Relaxed structures: F-43m InSb(110) on Pnma CaSc2O4(001)

2 cells of InSb(110) on 2 of CaSc2O4(001), with [001] along [010]; the film is strained by +2.1% and −3.8% in the plane and +1.3% along its normal. The learned potential PET-MAD placed the film on the substrate, for up to three pairs of terminations. DFT then relaxed up to 6 Å on each side of the interface, with the rest of the substrate held and the rest of the film rigid, and the same atoms of each slab alone.

The interface (16 Ca, 20 In, 64 O, 20 Sb and 32 Sc atoms), relaxed in r2SCAN+rVV10:
152
Lattice="6.2789 0 0 0 9.4215 0 0 0 60.48" pbc="T T F"
O 2.358 0.22 7.92
O 5.497 0.22 7.92
O 0.786 6.764 8.501
O 3.925 6.764 8.501
Ca 2.357 2.308 8.677
Ca 5.496 2.308 8.677
Sc 0.788 8.822 8.832
Sc 3.927 8.822 8.832
O 0.786 4.053 9.031
O 3.926 4.053 9.031
Sc 2.356 5.635 8.979
Sc 5.495 5.635 8.979
O 0.786 1.339 10.026
O 3.926 1.339 10.026
O 2.355 8.338 10.451
O 5.494 8.338 10.451
O 2.356 5.462 10.97
O 5.495 5.462 10.97
Sc 2.356 0.749 11.373
Sc 5.496 0.749 11.373
Sc 0.787 4.044 11.381
Sc 3.926 4.044 11.381
Ca 0.785 7.195 11.765
Ca 3.925 7.195 11.765
O 2.355 2.816 12.059
O 5.495 2.816 12.059
O 0.786 0.238 12.584
O 3.926 0.238 12.584
O 0.785 4.907 13.273
O 3.924 4.907 13.273
O 2.355 7.46 13.755
O 5.494 7.46 13.755
Ca 0.785 2.409 13.971
Ca 3.924 2.409 13.971
Sc 0.785 8.754 14.426
Sc 3.924 8.754 14.426
Sc 2.355 5.465 14.482
Sc 5.494 5.465 14.482
O 2.355 0.754 14.826
O 5.494 0.754 14.826
O 2.355 3.539 15.41
O 5.494 3.539 15.41
O 0.785 5.883 15.932
O 3.924 5.883 15.932
O 0.785 8.667 16.515
O 3.924 8.667 16.515
Sc 2.355 0.668 16.916
Sc 5.494 0.668 16.916
Sc 0.785 3.957 16.86
Sc 3.924 3.957 16.86
Ca 2.355 7.013 17.371
Ca 5.494 7.013 17.371
O 0.785 1.962 17.587
O 3.924 1.962 17.587
O 2.355 4.515 18.069
O 5.494 4.515 18.069
O 2.355 9.226 18.824
O 5.494 9.226 18.824
O 0.785 6.673 19.307
O 3.924 6.673 19.307
Ca 2.355 2.302 19.523
Ca 5.494 2.302 19.523
Sc 2.355 5.378 19.977
Sc 5.494 5.378 19.977
Sc 0.785 8.667 20.034
Sc 3.924 8.667 20.034
O 0.785 3.956 20.378
O 3.924 3.956 20.378
O 0.785 1.172 20.961
O 3.924 1.172 20.961
O 2.355 8.25 21.484
O 5.494 8.25 21.484
O 2.355 5.465 22.067
O 5.494 5.465 22.067
Sc 2.355 0.754 22.411
Sc 5.494 0.754 22.411
Sc 0.785 4.043 22.468
Sc 3.924 4.043 22.468
Ca 0.785 7.119 22.922
Ca 3.924 7.119 22.922
O 2.355 2.749 23.138
O 5.494 2.749 23.138
O 0.785 0.196 23.621
O 3.924 0.196 23.621
O 0.788 4.962 24.319
O 3.92 4.973 24.309
O 5.495 7.511 24.845
O 2.352 7.508 24.855
Ca 0.782 2.443 25.134
Ca 3.92 2.447 25.094
Sc 2.359 5.477 25.51
Sc 5.487 5.475 25.517
Sc 0.786 8.754 25.52
Sc 3.921 8.751 25.517
O 2.372 0.735 25.928
O 5.472 0.745 25.89
O 2.367 3.633 26.414
O 5.471 3.639 26.429
O 0.767 5.977 26.923
O 3.948 5.978 26.934
O 0.769 8.721 27.738
O 3.938 8.703 27.807
Sc 2.35 0.824 27.949
Sc 5.483 0.837 27.881
Sc 0.807 4.054 27.926
Sc 3.894 4.026 27.983
O 0.771 2.027 28.099
O 3.925 2.004 28.325
Ca 2.356 6.955 28.298
Ca 5.518 6.987 28.316
O 2.338 4.773 28.96
O 5.484 4.766 29.122
Sb 1.282 2.161 31.101
In 6.039 4.579 31.2
Sb 1.064 7.134 31.212
In 6.013 0.049 31.995
Sb 4.204 4.604 33.479
In 2.465 2.37 33.63
In 2.527 6.882 33.626
Sb 3.918 9.356 33.764
Sb 0.925 2.278 35.97
In 5.644 4.633 35.97
Sb 0.925 6.989 35.97
In 5.644 9.343 35.97
In 2.505 2.277 38.307
Sb 4.065 4.633 38.307
In 2.505 6.988 38.307
Sb 4.065 9.344 38.307
Sb 0.925 2.278 40.644
In 5.644 4.633 40.644
Sb 0.925 6.989 40.644
In 5.644 9.343 40.644
In 2.505 2.277 42.981
Sb 4.065 4.633 42.981
In 2.505 6.988 42.981
Sb 4.065 9.344 42.981
Sb 0.925 2.278 45.318
In 5.644 4.633 45.318
Sb 0.925 6.989 45.318
In 5.644 9.343 45.318
In 2.505 2.277 47.655
Sb 4.065 4.633 47.655
In 2.505 6.988 47.655
Sb 4.065 9.344 47.655
Sb 0.881 2.283 49.956
Sb 0.881 6.993 49.956
In 5.585 4.638 50.054
In 5.585 9.349 50.054
In 2.974 2.283 51.804
In 2.974 6.993 51.804
Sb 4.301 4.638 52.599
Sb 4.301 9.348 52.599

The strained slab of F-43m InSb(110) alone (20 In and 20 Sb atoms), relaxed in r2SCAN+rVV10:
40
Lattice="6.2789 0 0 0 9.4215 0 0 0 35.84" pbc="T T F"
Sb 1.178 2.277 7.112
Sb 1.178 6.987 7.112
In 6.123 4.632 7.924
In 6.123 9.342 7.924
In 2.443 2.275 9.662
In 2.443 6.986 9.662
Sb 4.028 4.63 9.777
Sb 4.029 9.341 9.777
Sb 0.937 2.272 12.078
In 5.656 4.626 12.078
Sb 0.937 6.982 12.078
In 5.656 9.337 12.078
In 2.516 2.271 14.415
Sb 4.076 4.627 14.414
In 2.516 6.982 14.415
Sb 4.076 9.338 14.414
Sb 0.937 2.272 16.751
In 5.656 4.626 16.752
Sb 0.937 6.982 16.751
In 5.656 9.337 16.752
In 2.516 2.271 19.088
Sb 4.076 4.627 19.088
In 2.516 6.982 19.088
Sb 4.076 9.338 19.088
Sb 0.937 2.272 21.425
In 5.656 4.626 21.425
Sb 0.937 6.982 21.425
In 5.656 9.337 21.425
In 2.516 2.271 23.762
Sb 4.076 4.627 23.762
In 2.516 6.982 23.762
Sb 4.076 9.338 23.762
Sb 0.893 2.276 26.063
Sb 0.893 6.987 26.063
In 5.597 4.632 26.162
In 5.597 9.342 26.162
In 2.986 2.276 27.911
In 2.986 6.987 27.911
Sb 4.313 4.631 28.707
Sb 4.313 9.342 28.707
